Relaxed surfaces of BaSr5O6 (C2/m)

Miller indices refer to the conventional cell with roughly a = 6.5 Å, b = 11.2 Å, c = 6.5 Å, beta = 109.4°. A slab's termination, or an adsorbate's site, needn't be the most stable one. Unless it was free, the lattice is the bulk crystal's, which may come from another functional.

A (131) slab (4 Ba, 24 O and 20 Sr atoms), relaxed in r2SCAN:
48
Lattice="8.2626 0 0 -3.298 9.9211 0 0 0 23.7926" pbc="T T F"
Ba 0.02 8.263 7.817
Sr 4.956 1.674 8.048
O 7.425 2.477 8.038
Sr 1.677 3.308 8.045
Sr 6.607 4.938 8.044
Sr 3.348 6.587 8.037
Sr 4.951 9.919 8.046
O 2.459 0.887 8.109
O 4.163 4.118 8.11
O 0.838 5.708 8.099
O 5.741 7.408 8.077
O 2.555 9.137 8.099
O 4.895 1.619 10.547
O 3.303 6.61 10.463
Sr 2.505 0.804 10.597
Ba -0.809 2.472 10.637
O 1.739 3.339 10.576
Sr 4.131 4.123 10.593
O -1.668 5.029 10.551
Sr 0.829 5.801 10.573
Sr -2.441 7.446 10.57
O 0.034 8.26 10.555
Sr 2.479 9.084 10.573
O -3.271 9.839 10.564
Sr 0.029 0 13.22
O 2.474 0.824 13.238
Sr 4.949 1.638 13.222
Sr 1.679 3.283 13.22
O 4.176 4.056 13.242
Sr -1.623 4.961 13.2
O 0.769 5.746 13.216
Ba 3.317 6.612 13.155
O -2.387 7.465 13.246
Sr 0.004 8.28 13.196
O 2.481 9.167 13.229
O -0.795 2.474 13.33
O 5.03 1.676 15.715
O 1.67 3.376 15.694
Sr 4.164 4.146 15.749
O 6.608 4.966 15.682
Sr 0.831 5.776 15.747
Sr -2.448 7.41 15.745
O 0.049 8.197 15.684
Sr 2.522 9.086 15.746
O 4.918 9.868 15.694
Sr 7.423 2.497 15.755
O 3.346 6.607 15.755
Ba 2.488 0.822 15.976

A (10-1) slab (4 Ba, 24 O and 20 Sr atoms), relaxed in r2SCAN:
48
Lattice="7.3886 0 0 0 11.0941 0 0 0 23.8054" pbc="T T F"
Ba 5.533 5.547 7.822
O 3.711 0 8.042
Sr 5.549 1.824 8.05
Sr 1.831 1.854 8.049
Sr 1.841 5.547 8.048
Sr 1.831 9.241 8.049
Sr 5.549 9.27 8.05
O 7.37 0 8.142
O 3.65 3.636 8.106
O 0.035 3.651 8.084
O 0.035 7.443 8.084
O 3.65 7.458 8.106
O 5.588 1.898 10.55
O 1.857 5.547 10.461
O 5.588 9.196 10.55
Ba 3.682 0 10.642
Sr 7.383 0 10.622
O 1.785 1.906 10.584
Sr 3.703 3.702 10.58
Sr 7.368 3.695 10.578
O 5.52 5.547 10.568
Sr 3.703 7.392 10.58
Sr 7.368 7.4 10.578
O 1.785 9.188 10.584
O 0.004 0 13.237
Sr 1.821 1.845 13.226
Sr 5.545 1.852 13.228
O 3.739 3.641 13.222
Ba 1.843 5.547 13.163
Sr 5.53 5.547 13.183
O 3.739 7.453 13.222
Sr 1.821 9.249 13.226
Sr 5.545 9.242 13.228
O 3.668 0 13.345
O 7.325 3.649 13.255
O 7.325 7.445 13.255
O 1.874 1.911 15.7
O 5.489 1.896 15.722
O 5.543 5.547 15.663
O 1.874 9.183 15.7
O 5.489 9.198 15.722
Sr 3.683 0 15.758
Sr 3.694 3.693 15.756
Sr 7.364 3.723 15.756
O 1.813 5.547 15.763
Sr 3.694 7.401 15.756
Sr 7.364 7.371 15.756
Ba 7.38 0 15.983
